Relaxed structures from a DFT study of interstitial O in amorphous InGaZnO4 of low density (4.75 g/cm³)

They can include metastable forms and reference structures, such as a clean host or a free molecule. Learned potentials proposed many of the starting structures, and made any amorphous part.

A periodic cell (Ga24In24O97Zn24, charge -2), relaxed in r2SCAN:
169
Lattice="13.9776 0 0 0 13.9776 0 0 0 13.9776" pbc="T T T"
In 5.867 4.049 0.07
O 13.126 0.351 0.205
O 2.056 1.381 0.222
O 12.79 3.03 0.236
In 0.533 4.394 0.176
O 13.296 10.344 0.196
O 10.507 12.684 0.152
Zn 3.891 0.597 0.391
O 2.364 5.641 0.536
O 10.223 9.732 0.624
O 10.777 5.338 0.735
O 8.842 7.451 0.764
Ga 10.668 7.912 0.77
Ga 8.955 5.629 0.96
In 11.617 11.145 1.144
O 7.496 11.513 1.06
O 6.252 9.177 1.179
In 5.213 7.45 1.344
In 8.313 9.485 1.298
Zn 10.972 3.607 1.52
Ga 12.85 1.63 1.556
In 0.78 12.052 1.596
O 0.31 7.584 1.731
O 3.324 8.271 1.741
Ga 2.018 6.928 1.777
O 4.147 11.361 1.833
Ga 5.913 10.914 1.869
O 4.632 0.676 2.083
O 5.747 3.59 2.11
O 0.214 4.707 2.206
Zn 1.884 1.232 2.257
O 12.849 12.526 2.273
O 11.328 7.459 2.427
O 1.286 10.211 2.372
Ga 3.08 9.977 2.535
O 2.076 13.342 2.491
O 2.863 2.889 2.618
O 11.577 2.314 2.747
O 8.635 5.036 2.691
O 0.132 1.659 2.836
Ga 4.644 2.332 2.933
In 13.028 6.361 3.01
O 5.528 6.38 3.088
O 11.96 10.196 3.119
Zn 3.863 13.093 3.071
Ga 1.661 4.123 3.265
Zn 6.805 4.72 3.262
O 8.912 9.476 3.3
O 2.341 5.979 3.354
Zn 0.022 9.496 3.675
O 6.053 10.565 3.695
Ga 12.498 11.821 3.951
In 10.82 8.73 4.058
Ga 4.016 5.92 4.159
O 12.021 5.091 4.341
In 9.954 5.212 4.303
O 3.374 9.913 4.318
Ga 7.655 10.123 4.447
O 13.262 7.885 4.534
O 5.267 2.066 4.622
In 13.044 2.346 4.552
O 0.787 3.626 4.792
O 11.189 12.689 4.819
O 13.867 11.073 4.896
O 4.412 13.014 4.882
O 3.605 4.357 4.994
Zn 6.325 7.105 5.078
O 9.927 7.125 5.068
O 8.112 11.745 5.126
O 6.604 5.132 5.185
In 4.734 11.067 5.388
O 9.134 3.799 5.546
O 4.472 7.04 5.505
Zn 3.335 8.479 5.555
O 7.238 8.692 5.598
Zn 5.22 3.62 5.721
Zn 5.101 0.551 5.842
Zn 9.947 11.655 5.791
O 13.311 0.855 6.018
Zn 1.963 4.434 6.043
O 10.363 9.738 6.041
O 11.902 3.111 6.254
Zn 12.364 4.959 6.316
Zn 12.05 13.458 6.364
In 13.84 7.542 6.539
O 1.74 8.3 6.54
Zn 10.013 2.491 6.617
In 8.962 8.156 6.601
O 6.924 0.325 6.656
Ga 7.464 12.562 6.669
Zn 13.842 11.066 6.79
In 7.699 4.542 6.903
O 0.276 5.507 6.857
O 6.014 11.505 7.049
O 3.989 9.763 7.072
O 10.624 0.745 7.253
O 9.073 12.228 7.535
O 4.42 1.327 7.616
O 5.899 3.527 7.579
O 8.462 6.317 7.576
O 13.202 9.181 7.567
O 12.207 11.903 7.591
In 12.547 1.784 7.848
Ga 2.317 9.463 7.85
O 1.523 11.146 7.78
O 2.599 4.451 7.864
O 11.702 5.856 7.937
In 11.294 9.924 8.058
O 8.559 3.077 8.164
Zn 3.958 3.193 8.216
In 6.87 1.593 8.326
O 9.992 8.291 8.443
Zn 4.86 10.997 8.392
Ga 0.892 4.656 8.47
Ga 9.694 13.671 8.499
Ga 10.044 6.425 8.568
O 0.159 2.97 8.721
O 13.365 0.261 9.068
O 11.261 2.882 9.217
Ga 4.007 0.742 9.328
O 2.503 13.698 9.269
O 8.393 0.627 9.386
O 1.621 8.749 9.404
Ga 2.149 11.905 9.388
Zn 13.921 9.682 9.53
In 1.058 1.269 9.685
Ga 9.539 3.394 9.71
In 12.147 4.667 9.793
O 3.706 11.051 9.774
O 3.065 2.283 9.945
O 0.081 5.552 9.85
O 12.17 10.325 9.911
In 12.5 12.47 9.854
O 5.702 0.88 10.003
O 9.975 5.234 9.958
O 10.563 13.202 10.021
O 0.639 11.533 10.363
Zn 9.452 0.525 11.137
Zn 2.089 8.18 11.125
O 8.907 2.679 11.258
Zn 0.977 5.569 11.529
O 1.156 1.069 11.712
O 2.741 6.507 11.653
O 11.873 4.248 11.857
In 6.326 0.791 11.987
O 12.704 12.521 12.006
O 11.196 1.061 12.105
In 2.864 2.345 12.165
O 0.883 9.104 12.281
O 1.487 3.911 12.403
In 0.226 11.12 12.393
O 8.06 13.734 12.414
O 4.332 0.747 12.57
Ga 11.525 2.715 12.796
O 4.211 3.861 12.794
Ga 8.526 3.114 13.004
Ga 3.476 5.552 13.036
Zn 11.857 5.753 13.049
O 13.84 6.117 13.095
Ga 11.733 13.598 13.081
O 6.857 2.365 13.228
Ga 0.841 0.284 13.303
O 11.704 7.668 13.297
O 1.301 12.492 13.586
O 7.89 4.731 13.752
O 5.125 6.103 13.821
In 13.683 8.222 13.755
O 10.04 2.754 13.949
Zn 8.569 12.681 13.901

A periodic cell (Ga24In24O97Zn24, charge -2), relaxed in HSE06:
169
Lattice="13.9776 0 0 0 13.9776 0 0 0 13.9776" pbc="T T T"
In 5.864 4.048 0.056
O 10.514 12.666 0.149
O 13.12 0.37 0.206
O 2.067 1.35 0.224
O 12.778 3.045 0.228
In 0.511 4.424 0.176
O 13.249 10.305 0.162
Zn 3.89 0.568 0.381
O 2.349 5.657 0.519
O 10.208 9.726 0.648
O 10.761 5.341 0.738
O 8.838 7.452 0.77
Ga 10.663 7.909 0.771
Ga 8.946 5.631 0.955
O 7.472 11.494 1.031
In 11.621 11.125 1.134
O 6.238 9.162 1.191
In 5.194 7.444 1.334
In 8.292 9.48 1.272
Zn 10.939 3.594 1.517
Ga 12.846 1.657 1.551
In 0.797 12.079 1.64
O 0.302 7.567 1.693
Ga 2.01 6.93 1.769
O 3.321 8.269 1.756
O 4.141 11.355 1.83
Ga 5.902 10.905 1.864
O 4.638 0.677 2.072
O 5.76 3.576 2.085
O 0.216 4.726 2.204
Zn 1.889 1.248 2.259
O 12.85 12.488 2.265
O 11.335 7.481 2.432
O 1.286 10.226 2.369
Ga 3.076 9.978 2.541
O 2.08 13.359 2.525
O 2.873 2.898 2.624
O 8.647 5.03 2.687
O 0.128 1.658 2.828
O 11.585 2.322 2.751
Ga 4.654 2.332 2.919
In 13.035 6.383 3.02
O 5.526 6.359 3.056
O 11.934 10.191 3.134
Zn 3.875 13.107 3.078
Zn 6.809 4.718 3.247
Ga 1.663 4.133 3.254
O 2.356 5.973 3.334
O 8.857 9.498 3.277
Zn 0.024 9.511 3.687
O 6.035 10.599 3.698
Ga 12.477 11.814 3.95
In 10.732 8.759 4.012
Ga 4.026 5.926 4.141
In 9.942 5.242 4.306
O 3.371 9.934 4.324
O 11.993 5.16 4.355
Ga 7.626 10.143 4.449
O 13.401 7.852 4.525
O 5.267 2.077 4.609
In 13.085 2.31 4.565
O 0.799 3.624 4.779
O 11.184 12.688 4.822
O 13.859 11.091 4.891
O 4.393 13.026 4.899
O 3.62 4.382 5.001
O 9.871 7.16 5.031
Zn 6.338 7.104 5.089
O 8.104 11.755 5.126
O 6.624 5.134 5.181
In 4.718 11.092 5.398
O 4.484 7.067 5.459
O 9.162 3.84 5.571
Zn 3.35 8.503 5.568
O 7.245 8.706 5.598
Zn 5.233 3.629 5.712
Zn 9.935 11.658 5.798
Zn 5.08 0.577 5.85
O 13.324 0.836 6.028
Zn 1.976 4.426 6.039
O 10.358 9.739 6.032
O 11.94 3.094 6.238
Zn 12.358 4.954 6.319
Zn 12.045 13.451 6.369
In 13.906 7.531 6.526
Zn 10.047 2.514 6.622
In 8.96 8.173 6.599
O 1.802 8.255 6.606
O 6.905 0.342 6.669
Ga 7.453 12.584 6.661
Zn 13.865 11.064 6.787
In 7.703 4.55 6.908
O 0.264 5.497 6.87
O 6.008 11.525 7.043
O 4.001 9.779 7.081
O 10.647 0.754 7.268
O 13.225 9.151 7.546
O 9.058 12.263 7.524
O 4.387 1.345 7.619
O 5.913 3.523 7.576
O 8.448 6.335 7.567
O 12.214 11.879 7.581
O 1.523 11.112 7.827
In 12.57 1.774 7.851
O 2.594 4.448 7.867
O 11.668 5.846 7.942
Ga 2.353 9.446 7.892
In 11.332 9.896 8.037
O 8.558 3.089 8.163
Zn 3.959 3.204 8.243
In 6.884 1.604 8.329
O 9.993 8.301 8.427
Zn 4.896 10.971 8.41
Ga 0.882 4.611 8.461
Ga 9.699 13.681 8.499
Ga 10.023 6.435 8.567
O 0.216 2.899 8.68
O 13.358 0.242 9.085
O 11.27 2.914 9.184
Ga 4.01 0.748 9.327
O 2.522 13.678 9.292
O 8.407 0.647 9.38
O 1.652 8.748 9.441
Ga 2.17 11.885 9.425
Zn 13.956 9.699 9.517
In 1.064 1.224 9.696
Ga 9.543 3.401 9.702
In 12.108 4.697 9.797
O 0.067 5.479 9.848
O 3.733 11.039 9.791
O 12.189 10.32 9.884
In 12.488 12.455 9.864
O 5.711 0.884 9.99
O 3.067 2.269 9.967
O 9.947 5.247 9.956
O 10.559 13.189 10.016
O 0.661 11.522 10.4
Zn 9.445 0.511 11.14
Zn 2.12 8.193 11.168
O 8.929 2.691 11.253
Zn 0.98 5.536 11.521
O 2.737 6.487 11.647
O 1.162 1.06 11.722
O 11.834 4.244 11.846
In 6.318 0.792 11.975
O 12.706 12.514 12.01
O 11.182 1.053 12.127
In 2.861 2.338 12.172
O 0.911 9.108 12.323
O 1.489 3.897 12.438
In 0.223 11.112 12.418
O 8.034 13.728 12.409
O 4.341 0.746 12.564
Ga 11.507 2.716 12.795
O 4.206 3.853 12.799
Ga 8.517 3.131 12.983
Ga 3.469 5.54 13.033
Zn 11.83 5.746 13.046
O 13.817 6.109 13.068
Ga 11.739 13.591 13.088
O 6.85 2.384 13.183
Ga 0.834 0.279 13.311
O 11.69 7.663 13.298
O 1.267 12.486 13.621
O 7.879 4.737 13.748
In 13.667 8.208 13.735
O 5.113 6.099 13.82
O 10.019 2.763 13.94
Zn 8.57 12.674 13.892
